Relaxed point defects in PaOI3 (Cmcm)

Each is one defect in a periodic cell, named by the atoms that it adds and removes. Nearby atoms may have rearranged, and its site needn't be the most stable one. Unless it was free, the lattice is the bulk crystal's, which may come from another functional.

Zr in place of one Pa atom (I30O10Pa9Zr, charge -1), relaxed in r2SCAN+rVV10:
50
Lattice="0 0 9.6524 -10.3576 -8.7501 0 10.3576 -8.7501 0" pbc="T T T"
I -6.219 -10.503 0.597
I -2.062 -10.475 0.621
I 2.07 -10.475 0.622
I 6.226 -10.503 0.599
I 0.006 -1.623 0.641
Zr -0.002 -16.607 2.406
I 0.003 -13.792 2.4
I -4.114 -13.658 2.413
I 4.122 -13.66 2.41
O -8.262 -7.973 2.409
O 8.266 -7.97 2.409
Pa -6.285 -7.882 2.41
O -4.151 -7.934 2.412
Pa -2.092 -7.859 2.412
O 0.002 -7.926 2.412
Pa 2.094 -7.859 2.412
O 4.155 -7.934 2.411
Pa 6.286 -7.881 2.41
I -2.072 -4.914 2.414
I 2.083 -4.913 2.414
I -6.219 -10.502 4.22
I -2.066 -10.475 4.203
I 2.069 -10.476 4.203
I 6.222 -10.501 4.221
I 0.003 -1.613 4.184
I 0.005 -15.772 5.392
I -2.065 -7.027 5.449
I 2.072 -7.029 5.449
I -6.21 -7.041 5.452
I 6.217 -7.042 5.451
I -2.066 -12.587 7.234
I 2.071 -12.587 7.236
Pa -6.214 -9.644 7.235
O -4.129 -9.569 7.238
Pa -2.069 -9.643 7.239
O 0.004 -9.56 7.239
Pa 2.077 -9.644 7.239
O 4.138 -9.569 7.238
Pa 6.222 -9.644 7.237
O -8.268 -9.548 7.234
O 8.276 -9.548 7.234
I -4.147 -3.846 7.229
I 0.002 -3.782 7.22
I 4.151 -3.847 7.23
Pa 0.004 -0.826 7.232
I -6.213 -7.043 9.021
I -2.07 -7.026 9.03
I 2.069 -7.024 9.029
I 6.214 -7.041 9.021
I 0.002 -15.77 9.065

Zr in place of one Pa atom (I30O10Pa9Zr, charge +1), loosely relaxed in r2SCAN+rVV10:
50
Lattice="0 0 9.6524 -10.3576 -8.7501 0 10.3576 -8.7501 0" pbc="T T T"
I -6.145 -10.532 0.603
I 6.149 -10.533 0.603
I -2.033 -10.359 0.613
I 2.037 -10.352 0.615
I 0.003 -1.879 0.637
Zr 0.002 -17.036 2.41
I -2.974 -13.685 2.411
I 0.004 -13.741 2.411
I 2.982 -13.683 2.414
O -8.285 -8.168 2.41
O 8.289 -8.168 2.409
Pa -6.303 -7.996 2.411
Pa 6.307 -7.992 2.408
O -4.228 -7.895 2.411
O 4.232 -7.888 2.409
Pa -2.101 -7.762 2.41
O 0.002 -7.783 2.41
Pa 2.105 -7.761 2.41
I 2.318 -4.851 2.412
I -2.32 -4.838 2.412
I -6.152 -10.532 4.22
I 6.152 -10.531 4.213
I -2.036 -10.355 4.207
I 2.032 -10.347 4.204
I -0.001 -1.88 4.182
I 0.004 -15.946 5.292
I -6.209 -6.993 5.406
I 6.215 -6.994 5.405
I -2.072 -6.937 5.439
I 2.084 -6.93 5.44
I -2.041 -12.503 7.234
I 2.05 -12.502 7.228
O -8.279 -9.583 7.238
Pa -6.205 -9.617 7.238
Pa -2.064 -9.552 7.237
Pa 2.072 -9.553 7.236
Pa 6.213 -9.618 7.234
O 8.287 -9.583 7.236
O -4.146 -9.508 7.237
O 0.004 -9.465 7.238
O 4.155 -9.512 7.236
I 0.008 -3.86 7.234
I -4.159 -3.803 7.232
I 4.17 -3.817 7.236
Pa 0.004 -0.937 7.237
I -2.078 -6.934 9.034
I 2.082 -6.931 9.035
I -6.214 -6.995 9.068
I 6.217 -6.997 9.061
I 0.003 -15.952 9.176

Zr in place of one Pa atom (I30O10Pa9Zr, atomic moments summing to 0.7 μB), relaxed in r2SCAN+rVV10:
50
Lattice="0 0 9.6524 -10.3576 -8.7501 0 10.3576 -8.7501 0" pbc="T T T"
I -6.172 -10.526 0.602
I 6.173 -10.528 0.598
I -2.044 -10.418 0.617
I 2.043 -10.415 0.612
I 0.001 -1.722 0.638
Zr -0.003 -16.806 2.405
I -0.005 -13.769 2.396
I -3.6 -13.665 2.405
I 3.594 -13.659 2.406
O -8.279 -8.077 2.406
O 8.274 -8.082 2.405
Pa -6.299 -7.937 2.407
O -4.191 -7.897 2.408
O 4.187 -7.902 2.407
Pa 6.293 -7.942 2.405
Pa -2.101 -7.805 2.41
O -0.002 -7.847 2.41
Pa 2.096 -7.807 2.407
I -2.195 -4.863 2.41
I 2.205 -4.866 2.404
I -6.174 -10.526 4.212
I 6.168 -10.534 4.212
I -2.046 -10.419 4.202
I 2.038 -10.415 4.199
I -0.003 -1.724 4.168
I -0.003 -15.852 5.337
I -6.211 -7.036 5.431
I -2.074 -6.981 5.443
I 2.075 -6.98 5.438
I 6.212 -7.037 5.431
I -2.065 -12.547 7.232
I 2.065 -12.547 7.228
O -8.281 -9.57 7.234
Pa -6.214 -9.641 7.234
Pa -2.072 -9.598 7.236
Pa 2.069 -9.598 7.233
Pa 6.211 -9.645 7.232
O 8.278 -9.571 7.234
O -4.14 -9.543 7.236
O -0.001 -9.519 7.236
O 4.137 -9.546 7.235
I -4.16 -3.846 7.226
I -0.001 -3.826 7.227
I 4.157 -3.84 7.232
Pa -0.002 -0.878 7.231
I -6.217 -7.035 9.038
I -2.079 -6.978 9.032
I 2.071 -6.981 9.029
I 6.21 -7.041 9.033
I -0.007 -15.852 9.122
